Relaxed surfaces of Sc8Se3S4 (C2/m)

Miller indices refer to the conventional cell with roughly a = 10.6 Å, b = 10.6 Å, c = 7.5 Å, beta = 134.9°. A slab's termination, or an adsorbate's site, needn't be the most stable one. Unless it was free, the lattice is the bulk crystal's, which may come from another functional.

A (010) slab (8 S, 16 Sc and 6 Se atoms), relaxed in RPBE with the first 15 atoms held:
30
Lattice="7.5595 0 0 -0.0065 7.5684 0 0 0 23.0984" pbc="T T F"
Sc -0.003 3.784 10.022
Sc 3.777 3.784 9.974
S 1.888 1.892 10.131
Se 5.668 1.892 10.131
Se 1.885 5.676 10.131
S 5.665 5.676 10.131
Sc 3.78 0 10.239
Sc 0 0 10.287
S 0 0 12.811
S 3.78 0 12.811
Sc 5.676 1.739 12.811
Sc 1.878 1.761 12.811
Se 3.777 3.784 12.811
Sc 1.877 5.83 12.811
Sc 5.675 5.807 12.811
Se 0 0 7.179
S 3.777 3.784 7.232
S -0.003 3.784 7.345
Sc 5.69 2.045 7.545
Sc 1.863 5.524 7.545
Sc 1.865 2.034 7.645
Sc 5.688 5.534 7.645
Sc -0.003 3.784 14.942
Sc 0 0 15.249
Sc 3.78 0 15.276
Sc 3.777 3.784 15.352
S 1.88 1.911 15.529
S 5.673 5.657 15.529
Se 5.687 1.906 15.814
Se 1.866 5.663 15.814

A (010) slab (8 S, 16 Sc and 6 Se atoms), relaxed in RPBE with the first 15 atoms held:
30
Lattice="7.5595 0 0 -0.0065 7.5684 0 0 0 23.0984" pbc="T T F"
Se 5.687 1.906 6.035
Se 1.866 5.663 6.035
S 1.88 1.911 6.32
S 5.673 5.657 6.32
Sc 3.777 3.784 6.497
Sc 0 0 6.599
Sc 3.78 0 6.572
Sc -0.003 3.784 6.907
S 0 0 9.037
S 3.78 0 9.037
Sc 5.676 1.739 9.037
Sc 1.878 1.761 9.037
Se 3.777 3.784 9.037
Sc 1.877 5.83 9.037
Sc 5.675 5.807 9.037
Sc 0 0 11.632
Sc 3.78 0 11.645
S 1.876 1.909 11.641
S 5.677 5.66 11.641
Se 5.672 1.901 11.669
Se 1.881 5.668 11.669
Sc -0.003 3.784 11.839
Sc 3.777 3.784 11.934
Sc 1.87 2.031 14.15
Sc 5.683 5.537 14.15
Sc 5.681 2.041 14.263
Sc 1.872 5.527 14.263
S -0.003 3.784 14.494
Se 0 0 14.628
S 3.777 3.784 14.631

A (010) slab with H added as an adsorbate (1 H, 8 S, 16 Sc and 6 Se atoms), relaxed in RPBE with the first 15 atoms held:
31
Lattice="7.5595 0 0 -0.0065 7.5684 0 0 0 23.0984" pbc="T T F"
Se 5.687 1.906 6.035
Se 1.866 5.663 6.035
S 1.88 1.911 6.32
S 5.673 5.657 6.32
Sc 3.777 3.784 6.497
Sc 0 0 6.599
Sc 3.78 0 6.572
Sc -0.003 3.784 6.907
S 0 0 9.037
S 3.78 0 9.037
Sc 5.676 1.739 9.037
Sc 1.878 1.761 9.037
Se 3.777 3.784 9.037
Sc 1.877 5.83 9.037
Sc 5.675 5.807 9.037
Sc 0.013 0.021 11.614
Se 1.854 5.644 11.636
S 5.689 5.655 11.616
S 1.882 1.905 11.657
Se 5.654 1.877 11.69
Sc 3.768 7.511 11.723
Sc 3.773 3.761 11.93
Sc 7.537 3.769 11.86
H 3.791 6.858 13.884
Sc 5.583 5.596 14.106
Sc 1.789 2.159 14.153
Sc 1.998 5.607 14.208
Sc 5.782 2.18 14.271
S 0.011 3.922 14.512
Se 0.005 0.055 14.638
S 3.782 3.765 14.648

A (010) slab with H added as an adsorbate (1 H, 8 S, 16 Sc and 6 Se atoms), relaxed in RPBE with the first 15 atoms held:
31
Lattice="7.5595 0 0 -0.0065 7.5684 0 0 0 23.0984" pbc="T T F"
Se 5.687 1.906 6.035
Se 1.866 5.663 6.035
S 1.88 1.911 6.32
S 5.673 5.657 6.32
Sc 3.777 3.784 6.497
Sc 0 0 6.599
Sc 3.78 0 6.572
Sc -0.003 3.784 6.907
S 0 0 9.037
S 3.78 0 9.037
Sc 5.676 1.739 9.037
Sc 1.878 1.761 9.037
Se 3.777 3.784 9.037
Sc 1.877 5.83 9.037
Sc 5.675 5.807 9.037
S 1.88 1.932 11.623
Se 1.869 5.619 11.638
S 5.687 5.681 11.649
Sc 0.017 7.566 11.612
Se 5.664 1.857 11.688
Sc 3.706 7.563 11.716
Sc 3.826 3.796 11.935
Sc 7.535 3.764 11.87
H 3.194 0.024 13.873
Sc 1.946 1.957 14.115
Sc 5.8 5.447 14.141
Sc 1.968 5.635 14.213
Sc 5.807 2.159 14.265
S 0.144 3.801 14.52
S 3.829 3.794 14.64
Se 7.528 0.009 14.667

A (010) slab with H added as an adsorbate (1 H, 8 S, 16 Sc and 6 Se atoms), relaxed in RPBE with the first 15 atoms held:
31
Lattice="7.5595 0 0 -0.0065 7.5684 0 0 0 23.0984" pbc="T T F"
Se 5.687 1.906 6.035
Se 1.866 5.663 6.035
S 1.88 1.911 6.32
S 5.673 5.657 6.32
Sc 3.777 3.784 6.497
Sc 0 0 6.599
Sc 3.78 0 6.572
Sc -0.003 3.784 6.907
S 0 0 9.037
S 3.78 0 9.037
Sc 5.676 1.739 9.037
Sc 1.878 1.761 9.037
Se 3.777 3.784 9.037
Sc 1.877 5.83 9.037
Sc 5.675 5.807 9.037
Sc 0 0 11.613
S 1.876 1.907 11.639
S 5.677 5.661 11.639
Sc 3.78 0 11.693
Se 5.675 1.903 11.662
Se 1.878 5.666 11.662
Sc -0.003 3.784 11.871
Sc 3.777 3.784 11.937
H 3.78 0 13.946
Sc 1.868 2.055 14.134
Sc 5.685 5.513 14.134
Sc 5.684 2.063 14.242
Sc 1.869 5.505 14.242
S -0.003 3.784 14.517
S 3.777 3.784 14.64
Se 0 0 14.653

A (010) slab with OH added as an adsorbate (1 H, 1 O, 8 S, 16 Sc and 6 Se atoms), relaxed in RPBE with the first 15 atoms held:
32
Lattice="7.5595 0 0 -0.0065 7.5684 0 0 0 23.0984" pbc="T T F"
Se 5.687 1.906 6.035
Se 1.866 5.663 6.035
S 1.88 1.911 6.32
S 5.673 5.657 6.32
Sc 3.777 3.784 6.497
Sc 0 0 6.599
Sc 3.78 0 6.572
Sc -0.003 3.784 6.907
S 0 0 9.037
S 3.78 0 9.037
Sc 5.676 1.739 9.037
Sc 1.878 1.761 9.037
Se 3.777 3.784 9.037
Sc 1.877 5.83 9.037
Sc 5.675 5.807 9.037
Sc 0.006 0.005 11.631
S 5.691 5.644 11.608
Se 1.867 5.652 11.644
Sc 3.771 7.551 11.617
S 1.888 1.89 11.688
Se 5.664 1.883 11.717
Sc 0.001 3.748 11.842
Sc 3.77 3.779 11.928
Sc 5.762 5.587 14.092
Sc 1.759 5.563 14.217
Sc 2.109 2.007 14.277
Sc 5.393 2.005 14.383
S 7.54 3.714 14.495
Se 7.546 0.04 14.621
S 3.777 4.084 14.561
H 3.73 0.356 15.528
O 3.724 1.335 15.555

A (010) slab with OH added as an adsorbate (1 H, 1 O, 8 S, 16 Sc and 6 Se atoms), relaxed in RPBE with the first 15 atoms held:
32
Lattice="7.5595 0 0 -0.0065 7.5684 0 0 0 23.0984" pbc="T T F"
Se 5.687 1.906 6.035
Se 1.866 5.663 6.035
S 1.88 1.911 6.32
S 5.673 5.657 6.32
Sc 3.777 3.784 6.497
Sc 0 0 6.599
Sc 3.78 0 6.572
Sc -0.003 3.784 6.907
S 0 0 9.037
S 3.78 0 9.037
Sc 5.676 1.739 9.037
Sc 1.878 1.761 9.037
Se 3.777 3.784 9.037
Sc 1.877 5.83 9.037
Sc 5.675 5.807 9.037
Sc 0.003 0.005 11.608
Sc 3.796 0.025 11.639
S 1.882 1.922 11.618
Se 5.7 1.913 11.646
S 5.685 5.679 11.622
Sc 0.014 3.814 11.743
Sc 3.809 3.791 11.81
Se 1.91 5.705 11.802
Sc 1.863 2.029 14.105
Sc 5.71 5.535 14.109
Sc 5.714 2.043 14.217
S 0.03 3.807 14.414
S 3.81 3.747 14.497
Se 7.519 0.04 14.561
Sc 1.938 5.618 14.703
O 2.182 5.863 16.566
H 1.94 6.376 17.345

A (001) slab (8 S, 16 Sc and 6 Se atoms), relaxed in RPBE with the first 15 atoms held:
30
Lattice="7.5713 0 0 -0.0212 7.5713 0 0 0 23.1251" pbc="T T F"
Se 0 0 10.239
S 3.786 0 10.239
Sc 5.562 2.003 10.239
S -0.011 3.786 10.239
S 3.775 3.786 10.239
Sc 1.988 5.568 10.239
Sc 5.592 5.608 10.154
Sc 1.958 1.964 10.324
Sc 3.704 3.715 12.801
Sc 3.711 0.079 12.915
S 1.89 1.895 12.915
Se 5.675 1.895 12.915
Sc 0.069 3.711 12.915
Se 1.879 5.681 12.915
Sc 0.075 0.075 13.028
Se 5.661 1.883 7.228
Se 1.867 5.666 7.228
S 5.648 5.663 7.492
Sc 7.443 7.464 7.669
Sc 3.843 3.854 7.765
Sc 7.458 3.863 7.766
Sc 3.843 7.468 7.766
Sc 5.703 5.719 15.09
Sc 1.823 1.828 15.391
Sc 5.727 1.794 15.465
Sc 1.778 5.732 15.465
S 7.533 3.78 15.661
S 3.759 7.544 15.661
Se 3.78 3.791 15.844
S 7.527 7.548 15.773

A (001) slab with H added as an adsorbate (1 H, 8 S, 16 Sc and 6 Se atoms), relaxed in RPBE with the first 15 atoms held:
31
Lattice="7.5713 0 0 -0.0212 7.5713 0 0 0 23.1251" pbc="T T F"
Se 5.661 1.883 5.978
Se 1.867 5.666 5.978
S 5.648 5.663 6.242
Sc 7.443 7.464 6.419
Sc 3.843 3.854 6.515
Sc 7.458 3.863 6.516
Sc 3.843 7.468 6.516
Sc 5.592 5.608 8.904
Se 0 0 8.989
S 3.786 0 8.989
Sc 5.562 2.003 8.989
S -0.011 3.786 8.989
S 3.775 3.786 8.989
Sc 1.988 5.568 8.989
Sc 1.958 1.964 9.074
Sc 3.746 0.049 11.635
S 1.892 1.888 11.619
Se 5.678 1.901 11.596
Sc 0.049 3.736 11.633
Sc 3.727 3.736 11.61
Sc 0.051 0.05 11.742
Se 1.886 5.677 11.695
Sc 5.709 5.722 13.84
Sc 1.834 1.848 14.106
Sc 5.733 1.819 14.153
S 7.532 3.775 14.332
S 3.792 7.57 14.335
S 7.548 0 14.432
Se 3.818 3.764 14.518
Sc 1.82 5.725 14.517
H 1.824 5.737 16.348

A (001) slab with OH added as an adsorbate (1 H, 1 O, 8 S, 16 Sc and 6 Se atoms), relaxed in RPBE with the first 15 atoms held:
32
Lattice="7.5713 0 0 -0.0212 7.5713 0 0 0 23.1251" pbc="T T F"
Se 5.661 1.883 5.978
Se 1.867 5.666 5.978
S 5.648 5.663 6.242
Sc 7.443 7.464 6.419
Sc 3.843 3.854 6.515
Sc 7.458 3.863 6.516
Sc 3.843 7.468 6.516
Sc 5.592 5.608 8.904
Se 0 0 8.989
S 3.786 0 8.989
Sc 5.562 2.003 8.989
S -0.011 3.786 8.989
S 3.775 3.786 8.989
Sc 1.988 5.568 8.989
Sc 1.958 1.964 9.074
Sc 3.728 0.064 11.614
S 1.879 1.903 11.605
Sc 3.723 3.741 11.591
Sc 0.035 3.752 11.616
Se 1.886 5.683 11.596
Sc 0.056 0.05 11.713
Se 5.67 1.903 11.773
Sc 5.698 5.731 13.793
Sc 1.839 1.841 14.078
Sc 1.798 5.746 14.145
S 7.548 3.812 14.32
S 3.754 7.551 14.316
S 7.539 7.555 14.402
Se 3.748 3.835 14.505
Sc 5.71 1.842 14.774
O 5.716 1.848 16.653
H 5.444 2.278 17.471

A (001) slab with OH added as an adsorbate (1 H, 1 O, 8 S, 16 Sc and 6 Se atoms), relaxed in RPBE with the first 15 atoms held:
32
Lattice="7.5713 0 0 -0.0212 7.5713 0 0 0 23.1251" pbc="T T F"
Se 3.78 3.791 6.031
S 7.527 7.548 6.102
S 7.533 3.78 6.214
S 3.759 7.544 6.214
Sc 5.727 1.794 6.41
Sc 1.778 5.732 6.41
Sc 1.823 1.828 6.484
Sc 5.703 5.719 6.785
Sc 0.075 0.075 8.847
Sc 3.711 0.079 8.961
S 1.89 1.895 8.961
Se 5.675 1.895 8.961
Sc 0.069 3.711 8.961
Se 1.879 5.681 8.961
Sc 3.704 3.715 9.074
Sc 1.945 1.942 11.542
S 3.77 7.53 11.519
S 3.77 3.779 11.565
S 7.539 3.766 11.596
Se 7.53 7.551 11.584
Sc 5.607 5.587 11.685
Sc 5.562 1.953 11.781
Sc 1.938 5.574 11.751
Sc 3.811 3.943 14.02
Sc 3.801 7.371 13.987
Sc 7.541 0.219 14.249
Sc 7.511 3.583 14.168
S 5.729 5.669 14.341
Se 5.339 1.87 14.606
Se 1.799 5.674 14.631
H 1.611 1.916 15.315
O 0.634 1.92 15.387

A (001) slab with OH added as an adsorbate (1 H, 1 O, 8 S, 16 Sc and 6 Se atoms), relaxed in RPBE with the first 15 atoms held:
32
Lattice="7.5713 0 0 -0.0212 7.5713 0 0 0 23.1251" pbc="T T F"
Se 3.78 3.791 6.031
S 7.527 7.548 6.102
S 7.533 3.78 6.214
S 3.759 7.544 6.214
Sc 5.727 1.794 6.41
Sc 1.778 5.732 6.41
Sc 1.823 1.828 6.484
Sc 5.703 5.719 6.785
Sc 0.075 0.075 8.847
Sc 3.711 0.079 8.961
S 1.89 1.895 8.961
Se 5.675 1.895 8.961
Sc 0.069 3.711 8.961
Se 1.879 5.681 8.961
Sc 3.704 3.715 9.074
S 7.544 3.791 11.538
S 3.774 7.552 11.54
Sc 1.953 1.955 11.575
S 3.784 3.791 11.561
Sc 5.608 5.62 11.624
Se 0.005 0.002 11.664
Sc 5.579 1.974 11.707
Sc 1.963 5.581 11.705
Sc 3.842 3.847 14.016
Sc 7.453 3.851 14.018
Sc 3.835 7.457 14.021
S 5.671 5.681 14.283
Se 5.603 1.912 14.562
Se 1.903 5.6 14.557
Sc 7.533 7.546 14.581
O 0.222 0.215 16.447
H 7.544 0.718 17.23

A (20-1) slab (8 S, 16 Sc and 6 Se atoms), relaxed in RPBE with the first 15 atoms held:
30
Lattice="7.5746 0 0 -0.0147 7.5746 0 0 0 23.1223" pbc="T T F"
Sc 0.054 0.054 10.126
Sc 3.704 0.07 10.226
S 1.883 1.887 10.226
S 5.671 1.887 10.226
Sc 0.063 3.704 10.226
S 1.876 5.674 10.226
Sc 3.713 3.72 10.326
Sc 1.961 1.965 12.796
Sc 5.558 1.995 12.899
S 3.771 3.778 12.899
Se 7.558 3.778 12.899
Sc 1.984 5.561 12.899
Se 3.764 7.566 12.899
Se 7.551 7.566 12.899
Sc 5.581 5.591 13.002
Se 7.52 3.774 7.279
Se 3.759 7.527 7.279
Se 3.78 3.787 7.396
S 7.523 7.538 7.438
Sc 1.819 1.823 7.763
Sc 5.71 1.791 7.792
Sc 1.78 5.714 7.792
Sc 5.696 5.707 8.109
Sc 3.836 3.843 15.388
Sc 7.45 3.853 15.483
Sc 3.839 7.457 15.483
Sc 7.447 7.461 15.476
S 5.655 1.87 15.717
S 1.859 5.658 15.717
S 5.642 5.653 15.718

A (20-1) slab (8 S, 16 Sc and 6 Se atoms), relaxed in RPBE with the first 15 atoms held:
30
Lattice="7.5746 0 0 -0.0147 7.5746 0 0 0 23.1223" pbc="T T F"
Se 7.52 3.774 6.029
Se 3.759 7.527 6.029
Se 3.78 3.787 6.146
S 7.523 7.538 6.188
Sc 1.819 1.823 6.513
Sc 5.71 1.791 6.542
Sc 1.78 5.714 6.542
Sc 5.696 5.707 6.859
Sc 0.054 0.054 8.876
Sc 3.704 0.07 8.976
S 1.883 1.887 8.976
S 5.671 1.887 8.976
Sc 0.063 3.704 8.976
S 1.876 5.674 8.976
Sc 3.713 3.72 9.076
Sc 1.943 1.947 11.568
S 3.774 3.781 11.619
Se 7.54 3.779 11.618
Se 3.764 7.548 11.618
Se 7.527 7.541 11.582
Sc 5.576 1.959 11.667
Sc 1.948 5.58 11.667
Sc 5.587 5.598 11.836
Sc 3.83 3.837 14.118
Sc 7.447 3.849 14.21
Sc 3.835 7.454 14.21
Sc 7.441 7.455 14.182
S 5.653 1.863 14.452
S 5.636 5.647 14.505
S 1.852 5.657 14.452

A (20-1) slab (8 S, 16 Sc and 6 Se atoms), relaxed in RPBE with the first 15 atoms held:
30
Lattice="7.5746 0 0 -0.0147 7.5746 0 0 0 23.1223" pbc="T T F"
S 5.655 1.87 6.155
S 1.859 5.658 6.155
S 5.642 5.653 6.154
Sc 7.45 3.853 6.389
Sc 3.839 7.457 6.389
Sc 7.447 7.461 6.396
Sc 3.836 3.843 6.484
Sc 5.581 5.591 8.87
Sc 5.558 1.995 8.973
S 3.771 3.778 8.973
Se 7.558 3.778 8.973
Sc 1.984 5.561 8.973
Se 3.764 7.566 8.973
Se 7.551 7.566 8.973
Sc 1.961 1.965 9.076
S 5.664 1.894 11.525
S 1.883 5.667 11.525
S 1.876 1.88 11.596
Sc 3.746 3.754 11.609
Sc -0.001 -0.001 11.735
Sc 3.757 0.016 11.734
Sc 0.009 3.757 11.734
Sc 5.691 5.703 13.749
Sc 5.701 1.8 13.993
Sc 1.789 5.705 13.993
Sc 1.821 1.825 14.069
S 7.529 7.544 14.411
Se 3.771 3.778 14.484
Se 7.525 3.768 14.603
Se 3.753 7.532 14.603

A (20-1) slab with H added as an adsorbate (1 H, 8 S, 16 Sc and 6 Se atoms), relaxed in RPBE with the first 15 atoms held:
31
Lattice="7.5746 0 0 -0.0147 7.5746 0 0 0 23.1223" pbc="T T F"
S 5.655 1.87 6.155
S 1.859 5.658 6.155
S 5.642 5.653 6.154
Sc 7.45 3.853 6.389
Sc 3.839 7.457 6.389
Sc 7.447 7.461 6.396
Sc 3.836 3.843 6.484
Sc 5.581 5.591 8.87
Sc 5.558 1.995 8.973
S 3.771 3.778 8.973
Se 7.558 3.778 8.973
Sc 1.984 5.561 8.973
Se 3.764 7.566 8.973
Se 7.551 7.566 8.973
Sc 1.961 1.965 9.076
S 5.629 1.88 11.519
S 1.811 5.659 11.534
S 1.886 1.88 11.598
Sc 3.774 3.83 11.637
Sc 7.567 0.037 11.723
Sc 7.564 3.71 11.726
Sc 3.755 7.5 11.748
H 4.621 5.669 12.035
Sc 5.657 5.683 13.709
Sc 5.677 1.803 13.987
Sc 1.729 5.7 14.017
Sc 1.79 1.811 14.068
S 7.499 7.539 14.397
Se 3.735 3.767 14.509
Se 7.499 3.756 14.598
Se 3.728 7.521 14.613

A (20-1) slab with H added as an adsorbate (1 H, 8 S, 16 Sc and 6 Se atoms), relaxed in RPBE with the first 15 atoms held:
31
Lattice="7.5746 0 0 -0.0147 7.5746 0 0 0 23.1223" pbc="T T F"
Se 7.52 3.774 6.029
Se 3.759 7.527 6.029
Se 3.78 3.787 6.146
S 7.523 7.538 6.188
Sc 1.819 1.823 6.513
Sc 5.71 1.791 6.542
Sc 1.78 5.714 6.542
Sc 5.696 5.707 6.859
Sc 0.054 0.054 8.876
Sc 3.704 0.07 8.976
S 1.883 1.887 8.976
S 5.671 1.887 8.976
Sc 0.063 3.704 8.976
S 1.876 5.674 8.976
Sc 3.713 3.72 9.076
Sc 2.016 1.95 11.615
Sc 5.557 1.966 11.649
Se 7.554 3.742 11.641
S 3.78 3.82 11.598
Se 3.781 7.512 11.589
Se 7.533 7.572 11.6
Sc 1.907 5.582 11.652
Sc 5.611 5.592 11.898
H 2.509 1.898 13.842
Sc 3.76 3.759 14.081
Sc 3.769 0.015 14.164
Sc 7.276 3.975 14.22
Sc 7.279 7.362 14.185
S 5.66 1.879 14.469
S 1.763 5.67 14.456
S 5.451 5.67 14.568

A (20-1) slab with OH added as an adsorbate (1 H, 1 O, 8 S, 16 Sc and 6 Se atoms), relaxed in RPBE with the first 15 atoms held:
32
Lattice="7.5746 0 0 -0.0147 7.5746 0 0 0 23.1223" pbc="T T F"
Se 7.52 3.774 6.029
Se 3.759 7.527 6.029
Se 3.78 3.787 6.146
S 7.523 7.538 6.188
Sc 1.819 1.823 6.513
Sc 5.71 1.791 6.542
Sc 1.78 5.714 6.542
Sc 5.696 5.707 6.859
Sc 0.054 0.054 8.876
Sc 3.704 0.07 8.976
S 1.883 1.887 8.976
S 5.671 1.887 8.976
Sc 0.063 3.704 8.976
S 1.876 5.674 8.976
Sc 3.713 3.72 9.076
Sc 1.967 1.949 11.556
Sc 5.557 1.969 11.633
S 3.782 3.791 11.587
Sc 1.968 5.573 11.648
Se 3.778 7.534 11.593
Se 7.543 7.551 11.638
Se 7.557 3.764 11.672
Sc 5.608 5.586 11.817
Sc 3.846 3.886 14.059
Sc 3.853 7.364 14.162
Sc 7.531 0.167 14.311
S 5.437 1.858 14.338
Sc 7.537 3.564 14.334
S 1.875 5.647 14.444
S 5.761 5.64 14.493
O 0.565 1.853 15.521
H 1.544 1.851 15.528

A (20-1) slab with OH added as an adsorbate (1 H, 1 O, 8 S, 16 Sc and 6 Se atoms), relaxed in RPBE with the first 15 atoms held:
32
Lattice="7.5746 0 0 -0.0147 7.5746 0 0 0 23.1223" pbc="T T F"
Se 7.52 3.774 6.029
Se 3.759 7.527 6.029
Se 3.78 3.787 6.146
S 7.523 7.538 6.188
Sc 1.819 1.823 6.513
Sc 5.71 1.791 6.542
Sc 1.78 5.714 6.542
Sc 5.696 5.707 6.859
Sc 0.054 0.054 8.876
Sc 3.704 0.07 8.976
S 1.883 1.887 8.976
S 5.671 1.887 8.976
Sc 0.063 3.704 8.976
S 1.876 5.674 8.976
Sc 3.713 3.72 9.076
Sc 1.938 1.976 11.584
Sc 5.573 1.994 11.603
S 3.767 3.786 11.598
Se 7.534 3.811 11.596
Sc 1.968 5.583 11.605
Se 7.521 7.55 11.566
Se 3.755 0.014 11.74
Sc 5.551 5.61 11.719
Sc 3.83 3.849 14.075
Sc 7.445 7.47 14.144
Sc 7.449 3.855 14.168
S 5.7 1.91 14.371
S 1.821 5.633 14.378
S 5.623 5.676 14.406
Sc 3.764 7.558 14.622
O 3.515 0.24 16.479
H 3.031 0.062 17.293

A (010) slab with N added as an adsorbate (1 N, 8 S, 16 Sc and 6 Se atoms), relaxed in RPBE with the first 15 atoms held:
31
Lattice="7.5595 0 0 -0.0065 7.5684 0 0 0 23.0984" pbc="T T F"
Se 5.687 1.906 6.035
Se 1.866 5.663 6.035
S 1.88 1.911 6.32
S 5.673 5.657 6.32
Sc 3.777 3.784 6.497
Sc 0 0 6.599
Sc 3.78 0 6.572
Sc -0.003 3.784 6.907
S 0 0 9.037
S 3.78 0 9.037
Sc 5.676 1.739 9.037
Sc 1.878 1.761 9.037
Se 3.777 3.784 9.037
Sc 1.877 5.83 9.037
Sc 5.675 5.807 9.037
Sc 7.558 0.001 11.64
S 1.875 1.918 11.658
Se 5.688 1.92 11.673
Se 1.867 5.649 11.682
S 5.682 5.655 11.652
Sc 3.783 7.566 11.842
Sc 3.779 3.786 11.946
Sc 7.547 3.787 11.996
Sc 2.187 1.682 14.144
Sc 5.41 5.854 14.144
N 3.783 0.004 14.19
Sc 5.337 1.651 14.249
Sc 2.257 5.953 14.253
S 7.498 3.781 14.485
Se 0.016 0 14.642
S 3.763 3.786 14.609

A (20-1) slab with N added as an adsorbate (1 N, 8 S, 16 Sc and 6 Se atoms), relaxed in RPBE with the first 15 atoms held:
31
Lattice="7.5746 0 0 -0.0147 7.5746 0 0 0 23.1223" pbc="T T F"
Se 7.52 3.774 6.029
Se 3.759 7.527 6.029
Se 3.78 3.787 6.146
S 7.523 7.538 6.188
Sc 1.819 1.823 6.513
Sc 5.71 1.791 6.542
Sc 1.78 5.714 6.542
Sc 5.696 5.707 6.859
Sc 0.054 0.054 8.876
Sc 3.704 0.07 8.976
S 1.883 1.887 8.976
S 5.671 1.887 8.976
Sc 0.063 3.704 8.976
S 1.876 5.674 8.976
Sc 3.713 3.72 9.076
S 3.788 3.796 11.616
Se 7.531 3.798 11.618
Se 3.786 7.536 11.622
Se 7.518 7.532 11.593
Sc 5.566 1.976 11.718
Sc 1.966 5.57 11.719
Sc 1.968 1.972 11.782
Sc 5.57 5.573 11.981
Sc 3.61 3.62 14.102
Sc 0.326 0.331 14.155
Sc 3.514 0.34 14.189
N 1.884 1.897 14.166
Sc 0.316 3.531 14.185
S 5.709 1.882 14.457
S 5.602 5.593 14.489
S 1.879 5.72 14.458

A (20-1) slab (8 S, 16 Sc and 6 Se atoms), relaxed in RPBE with the first 15 atoms held:
30
Lattice="7.5746 0 0 -0.0147 7.5746 0 0 0 23.1223" pbc="T T F"
Se 7.52 3.774 6.029
Se 3.759 7.527 6.029
Se 3.78 3.787 6.146
S 7.523 7.538 6.188
Sc 1.819 1.823 6.513
Sc 5.71 1.791 6.542
Sc 1.78 5.714 6.542
Sc 5.696 5.707 6.859
Sc 0.054 0.054 8.876
Sc 3.704 0.07 8.976
S 1.883 1.887 8.976
S 5.671 1.887 8.976
Sc 0.063 3.704 8.976
S 1.876 5.674 8.976
Sc 3.713 3.72 9.076
Sc 1.944 1.948 11.56
S 3.769 3.777 11.62
Se 7.538 3.775 11.62
Se 3.76 7.546 11.62
Se 7.524 7.539 11.585
Sc 5.568 1.961 11.67
Sc 1.95 5.572 11.67
Sc 5.581 5.591 11.833
Sc 3.825 3.831 14.119
Sc 7.44 3.846 14.212
Sc 3.831 7.447 14.214
Sc 7.435 7.448 14.185
S 5.651 1.857 14.45
S 5.632 5.643 14.507
S 1.847 5.653 14.45
